Relaxed surfaces of In12P10S3 (R3)

Miller indices refer to the conventional cell with roughly a = 14.8 Å, c = 10.1 Å. A slab's termination, or an adsorbate's site, needn't be the most stable one. Unless it was free, the lattice is the bulk crystal's, which may come from another functional.

A (13-44) slab (60 In, 50 P and 15 S atoms), relaxed in r2SCAN+rVV10 with the first 25 atoms held:
125
Lattice="17.505 0 0 1.928 17.8581 0 0 0 22.9486" pbc="T T F"
P 13.131 0.02 11.346
In 6.991 0.7 11.341
In 2.941 2.035 11.332
P 5.384 2.711 11.337
In 16.522 3.45 11.312
P 1.468 4.1 11.343
P 15.065 5.525 11.303
In 4.825 7.531 11.345
P 7.263 8.233 11.344
P 3.397 9.626 11.324
S 16.935 10.968 11.345
In 10.703 11.689 11.335
S 13.16 12.301 11.346
In 2.881 14.432 11.348
S 18.963 16.524 11.284
In 12.533 17.326 11.312
In 12.644 4.788 11.359
In 8.75 6.186 11.38
P 11.194 6.866 11.358
In 18.464 8.954 11.367
P 9.18 13.71 11.35
P 5.322 15.111 11.363
In 16.537 15.816 11.366
In 6.726 12.943 11.48
P 9.312 1.585 11.665
P 18.926 16.389 6.293
P 11.328 7.023 6.931
P 13.29 0.163 6.977
P 9.343 1.603 7.012
P 5.397 2.913 6.99
P 15.127 5.6 6.959
P 16.926 11.199 7.011
P 13.209 12.521 7.038
P 5.364 15.357 6.977
P 1.52 4.22 7.051
S 7.349 8.199 7.158
S 3.344 9.659 7.173
S 9.206 13.756 7.245
In 2.871 14.849 7.433
In 16.828 16.102 7.445
In 6.988 1.076 7.611
In 12.775 5.114 7.63
In 9.014 6.53 7.65
In 18.506 9.397 7.629
In 12.835 17.592 7.58
In 3.073 2.38 7.692
In 16.651 3.789 7.7
In 10.915 11.947 7.715
In 6.718 13.437 7.711
In 14.633 10.554 7.842
In 15.478 6.954 9.135
In 13.666 1.322 9.193
In 5.802 4.132 9.219
In 1.972 5.499 9.224
S 4.387 6.223 9.227
In 11.811 8.204 9.178
In 7.721 9.502 9.172
In 3.821 10.961 9.179
In 17.492 12.359 9.217
P 2.417 13.1 9.25
In 5.764 16.466 9.239
S 2.302 0.643 9.31
S 16.143 1.948 9.31
P 12.149 3.37 9.324
P 8.268 4.783 9.313
P 17.97 7.559 9.277
P 10.187 10.207 9.314
P 6.285 11.592 9.3
In 13.621 13.752 9.251
P 16.067 14.458 9.29
In 9.713 15.168 9.34
P 12.146 15.82 9.254
P 8.214 17.19 9.278
In 9.68 2.631 9.371
P 14.13 9.001 9.681
S 14.089 8.839 13.281
P 12.095 15.79 13.324
P 2.409 0.633 13.384
P 15.992 2.029 13.358
S 12.018 3.403 13.412
S 8.328 4.697 13.412
P 4.374 6.13 13.422
P 17.965 7.515 13.42
P 10.197 10.264 13.395
P 2.444 13.007 13.415
In 13.573 13.732 13.434
P 16.032 14.375 13.399
P 8.245 17.124 13.399
In 13.531 1.365 13.476
In 5.86 4.063 13.468
In 1.93 5.425 13.51
In 15.536 6.77 13.493
In 11.647 8.184 13.499
In 7.652 9.721 13.465
In 4.061 10.977 13.478
In 17.527 12.299 13.452
In 9.664 15.028 13.5
In 5.809 16.401 13.51
In 19.385 17.814 13.478
P 6.393 11.88 13.721
In 14.731 10.584 14.893
In 12.787 5.119 15.036
In 8.824 6.553 15.003
In 10.89 12.026 15.033
In 6.939 0.952 15.137
In 3.095 2.393 15.064
In 16.699 3.733 15.073
In 4.99 7.92 15.092
In 1.173 9.264 15.071
In 2.919 14.844 15.06
In 16.528 16.195 15.069
In 12.647 17.47 15.094
S 9.314 13.753 15.547
P 17.049 11.072 15.639
P 13.256 12.456 15.634
S 5.241 15.209 15.56
P 13.069 0.226 15.72
P 5.479 2.902 15.72
P 15.134 5.587 15.733
P 11.212 6.938 15.69
P 7.355 8.406 15.704
P 3.491 9.798 15.736
P 18.894 16.693 15.728
P 1.541 4.239 15.762
S 9.089 0.98 16.223

A (10-11) slab (24 In, 20 P and 6 S atoms), relaxed in r2SCAN+rVV10 with the first 23 atoms held:
50
Lattice="9.2219 0 0 -2.7811 8.7925 0 0 0 29.7593" pbc="T T F"
P 1.819 7.284 11.451
In 4.446 3.415 11.686
P 0.896 0.29 12.038
In 1.016 4.984 12.281
P 6.396 2.036 12.645
In 6.433 6.861 12.844
In 2.764 8.575 13.42
P 2.892 3.947 13.577
P -0.939 5.483 13.899
In 1.915 1.671 13.952
S 4.557 7.162 14.513
In 7.343 3.255 14.659
P 3.691 0.183 15.101
P 0.013 1.912 15.669
In -0.007 6.745 15.889
S 5.454 3.687 16.288
In 5.518 8.479 16.439
S 1.87 5.372 16.88
In 4.602 1.448 17.099
P -1.887 7.098 17.545
In 0.89 3.181 17.684
P 6.447 0.061 18.132
In 6.42 4.857 18.304
P 5.585 4.46 7.232
P 3.588 5.42 7.547
S -0.852 7.403 8.255
In 5.577 2.263 8.443
S 7.288 0.504 8.914
In 2.096 3.865 8.85
In 7.222 5.407 9.049
P 3.49 1.984 9.744
In 3.664 6.928 9.691
P -0.09 3.944 10.104
In -0.137 8.435 10.315
P 5.494 5.641 10.907
In 8.301 1.674 10.954
P 2.738 1.83 18.789
In 2.691 6.623 18.869
P -0.961 3.508 19.402
In -1.14 8.432 19.588
P 4.515 5.15 19.931
In 7.373 1.286 20.306
P 0.812 7.084 20.598
In 3.676 2.893 20.929
In 0.497 4.66 21.081
P 0.116 0.123 21.515
In 4.992 6.999 21.575
P 5.638 1.893 22.127
In 2.518 8.223 22.129
S 1.909 3.491 22.567

A (52-70) slab (60 In, 50 P and 15 S atoms), relaxed in r2SCAN+rVV10 with the first 25 atoms held:
125
Lattice="10.0622 0 0 -3.3541 30.9729 0 0 0 22.9019" pbc="T T F"
In 0.053 21.507 11.297
In -0.005 7.143 11.433
P 4.196 16.668 11.446
P 0.865 19.056 11.449
S 4.181 23.789 11.404
P 4.187 30.961 11.418
In 0.016 0.022 11.454
P 4.187 2.43 11.479
In 6.724 2.382 11.49
P 0.842 4.754 11.484
S 7.535 7.112 11.527
P 4.187 9.495 11.5
In 6.724 9.509 11.453
In 3.349 11.887 11.485
S 0.827 11.984 11.465
P 7.95 14.295 11.465
In 6.761 16.5 11.495
In 3.399 19.069 11.453
P 7.55 21.464 11.466
In 6.703 23.856 11.478
P 0.865 26.196 11.477
In 3.399 26.193 11.464
P -2.489 28.607 11.47
In 0.045 28.597 11.479
In 3.407 4.879 11.605
S 4.398 24.04 6.647
P 4.054 2.198 7.079
P 0.743 4.557 7.085
P 7.404 6.981 7.066
P 0.742 11.863 7.133
P 7.473 14.2 7.127
P 4.104 16.624 7.058
P 0.717 19.015 7.095
P 7.406 21.304 7.086
P 0.78 25.919 7.093
P 4.523 30.92 7.177
S 4.193 9.536 7.337
S -2.434 28.463 7.263
In 6.487 1.872 7.639
In 3.153 4.397 7.743
In -0.228 6.751 7.686
In 6.509 16.426 7.747
In 6.509 23.57 7.685
In 3.202 25.873 7.676
In 6.671 9.2 7.803
In 3.112 11.753 7.802
In 3.106 18.815 7.762
In -0.23 21.282 7.827
In -0.107 28.143 7.782
In -0.22 14.074 7.884
In 3.475 29.872 9.15
S 0.834 1.142 9.337
In 3.362 1.212 9.346
P 0.807 8.373 9.329
In 3.368 15.594 9.272
In 0.026 17.945 9.285
In 6.716 20.302 9.314
P 1.212 22.612 9.35
In 6.775 27.487 9.319
In 0.041 3.524 9.352
P 7.561 3.535 9.373
In 6.768 5.917 9.355
P 4.229 5.964 9.409
In 3.329 8.292 9.445
In 0.04 10.782 9.363
P 7.559 10.835 9.431
S 4.171 20.37 9.421
In 0.075 24.875 9.353
P -2.502 25.034 9.42
P 4.24 27.391 9.379
P 0.902 29.783 9.402
P 4.225 13.194 9.459
In 6.793 13.305 9.463
S 0.858 15.545 9.543
P 7.553 17.897 9.478
In 6.786 13.192 13.428
S 0.869 15.523 13.36
P 0.871 22.729 13.413
S 7.513 3.705 13.519
P 0.844 8.343 13.495
P 7.565 10.729 13.501
P 4.218 13.135 13.518
In 6.748 20.198 13.494
P 4.227 20.299 13.532
P -2.478 25.145 13.514
P 4.24 27.429 13.521
P 0.808 1.163 13.576
In 3.354 1.199 13.6
In -0.011 3.556 13.623
P 4.571 5.959 13.586
In 0.042 10.728 13.595
In 3.38 15.536 13.609
P 7.591 17.83 13.561
In 0.069 17.904 13.59
In 3.406 22.714 13.589
In 0.057 25.17 13.646
S 0.806 29.759 13.587
In 3.334 29.857 13.586
In 3.411 8.171 13.655
In 6.831 27.628 13.76
In -0.195 14.009 15.012
In 6.442 2.102 15.147
In 3.133 4.553 15.075
In -0.003 21.125 15.065
In -0.222 6.858 15.243
In 3.213 11.537 15.178
In 6.488 16.302 15.224
In 3.16 18.75 15.216
In 6.485 23.686 15.153
In 3.232 25.888 15.195
In 6.535 9.236 15.256
In 6.458 30.537 15.316
S 7.602 21.431 15.584
P 4.048 2.315 15.797
P 0.702 4.638 15.835
P 0.797 11.844 15.753
P 7.493 14.097 15.768
S 0.897 26.017 15.762
P 4.017 30.877 15.833
P 4.116 9.331 15.867
P 4.073 16.524 15.869
P 0.738 18.906 15.875
P 4.129 23.62 15.88
P -2.387 28.51 15.885
S 7.801 7.518 16.351

A (11-20) slab (48 In, 40 P and 12 S atoms), relaxed in r2SCAN+rVV10 with the first 42 atoms held:
100
Lattice="10.0622 0 0 3.3541 17.1807 0 0 0 29.2189" pbc="T T F"
P 0.865 1.336 11.74
P 7.573 9.927 11.74
In 3.399 1.336 11.753
In 10.107 9.926 11.753
In 6.703 3.608 12.301
In 3.349 12.198 12.301
S 4.181 3.654 12.389
S 10.889 12.245 12.389
P 7.55 5.926 12.887
P 4.196 14.517 12.887
In 10.115 5.845 13.041
In 6.761 14.435 13.041
In 3.399 8.249 13.475
P 10.927 8.26 13.482
In 10.107 16.839 13.475
P 7.573 16.85 13.482
P 7.55 1.988 14.058
In 10.115 2.162 14.052
P 4.196 10.578 14.058
In 6.761 10.753 14.052
P 1.242 4.295 14.609
P 7.95 12.885 14.609
S 4.181 6.539 15.165
In 6.703 6.638 15.169
S 10.889 15.129 15.165
In 3.349 15.228 15.169
P 0.833 0.373 15.729
P 7.541 8.963 15.729
In 3.37 0.348 15.771
In 10.078 8.938 15.771
S 4.181 2.692 16.275
S 10.889 11.282 16.275
In 6.703 2.639 16.359
In 3.349 11.23 16.359
In 10.115 4.879 16.735
In 6.761 13.469 16.735
P 7.55 4.972 16.883
P 4.196 13.562 16.883
P 10.895 7.226 17.446
In 3.37 7.275 17.447
P 7.541 15.816 17.446
In 10.078 15.865 17.447
P 9.538 15.425 7.487
S 0.805 2.446 7.656
S 7.295 11.141 7.679
P 4.09 4.963 8.126
In 3.121 2.671 8.23
In 9.602 11.261 8.245
P 10.664 13.632 8.243
In 3.681 8.952 8.564
In 6.428 4.587 8.819
In 3.142 13.446 8.788
In 7.141 15.417 8.784
S 4.416 15.552 8.758
S 7.446 6.906 8.886
In 6.645 0.209 9.259
P 10.971 9.418 9.343
P 4.144 0.709 9.401
In 9.855 7.175 9.419
P 7.53 2.677 9.937
In 10.066 2.918 9.923
P 4.011 11.405 9.948
In 6.56 11.557 10.015
P 10.889 5.255 10.634
In 3.405 5.354 10.616
P 7.507 13.823 10.701
In 10.025 13.876 10.749
P 4.111 7.722 11.092
In 3.537 16.179 11.11
P 11.033 16.141 11.218
In 6.61 7.638 11.266
P 7.488 1.015 18.115
In 10.013 0.953 18.063
In 6.761 9.546 18.074
P 4.217 9.555 18.117
P 0.907 3.275 18.581
P 7.603 11.862 18.579
In 3.484 3.007 18.663
In 10.141 11.827 18.687
P 4.367 5.478 18.96
P 10.934 14.194 19.149
In 6.927 5.521 19.311
In 3.409 14.251 19.258
S 7.596 7.927 19.814
In 10.161 8.024 19.789
S 4.226 16.567 19.789
In 6.802 16.595 19.842
In 3.129 10.734 20.1
In 6.667 1.636 20.561
In 9.785 4.21 20.6
P 10.796 10.313 20.629
In 6.566 13.018 20.559
P 4.098 1.722 20.664
In 2.745 5.865 20.698
P 4.153 12.723 21.177
In 9.885 15.407 21.194
P 7.428 4.025 21.259
P 7.473 14.987 21.738
P 10.732 6.315 21.756
P 7.97 0.021 21.978
